Relaxed structures from a DFT study of a free-standing (111) film of 5 cation layers cut from cubic (Fm-3m) HfO2; in-plane lattice relaxed, with areas as cut, bare

They can include metastable forms, forms that only their symmetry keeps from distorting, and reference structures, such as a clean host or a free molecule. Many lattices were held, and may come from another functional. Learned potentials proposed many of the starting structures, and made any amorphous part.

A film (20 Hf and 40 O atoms), relaxed in r2SCAN+rVV10 with its symmetry held with the lattice free:
60
Lattice="6.959 0 0 3.4795 6.0267 0 0 0 27.6" pbc="T T F"
O 1.74 1.004 7.004
O 5.219 1.004 7.004
O 3.479 4.018 7.004
O 6.959 4.018 7.004
Hf 3.479 2.009 7.84
Hf 6.959 2.009 7.84
Hf 5.219 5.022 7.84
Hf 8.699 5.022 7.84
O 0 0 8.608
O 3.479 0 8.608
O 1.74 3.013 8.608
O 5.219 3.013 8.608
O 3.479 2.009 10.02
O 6.959 2.009 10.02
O 5.219 5.022 10.02
O 8.699 5.022 10.02
Hf 0 0 10.795
Hf 3.479 0 10.795
Hf 1.74 3.013 10.795
Hf 5.219 3.013 10.795
O 1.74 1.004 11.567
O 5.219 1.004 11.567
O 3.479 4.018 11.567
O 6.959 4.018 11.567
O 0 0 13.029
O 3.479 0 13.029
O 1.74 3.013 13.029
O 5.219 3.013 13.029
Hf 1.74 1.004 13.8
Hf 5.219 1.004 13.8
Hf 3.479 4.018 13.8
Hf 6.959 4.018 13.8
O 3.479 2.009 14.571
O 6.959 2.009 14.571
O 5.219 5.022 14.571
O 8.699 5.022 14.571
O 1.74 1.004 16.033
O 5.219 1.004 16.033
O 3.479 4.018 16.033
O 6.959 4.018 16.033
Hf 3.479 2.009 16.805
Hf 6.959 2.009 16.805
Hf 5.219 5.022 16.805
Hf 8.699 5.022 16.805
O 0 0 17.58
O 3.479 0 17.58
O 1.74 3.013 17.58
O 5.219 3.013 17.58
O 3.479 2.009 18.992
O 6.959 2.009 18.992
O 5.219 5.022 18.992
O 8.699 5.022 18.992
Hf 0 0 19.76
Hf 3.479 0 19.76
Hf 1.74 3.013 19.76
Hf 5.219 3.013 19.76
O 1.74 1.004 20.596
O 5.219 1.004 20.596
O 3.479 4.018 20.596
O 6.959 4.018 20.596
